Relaxed crystal structures

La2Rh2Cd (P4/mbm), relaxed in LDA:
{"group": "P4/mbm", "cell": {"a": 7.508, "c": 3.85}, "sites": [["La", "4g", 0.1674, 0.6674, 0], ["Rh", "4h", 0.363, 0.863, 0.5], ["Cd", "2b", 0, 0, 0.5]]}
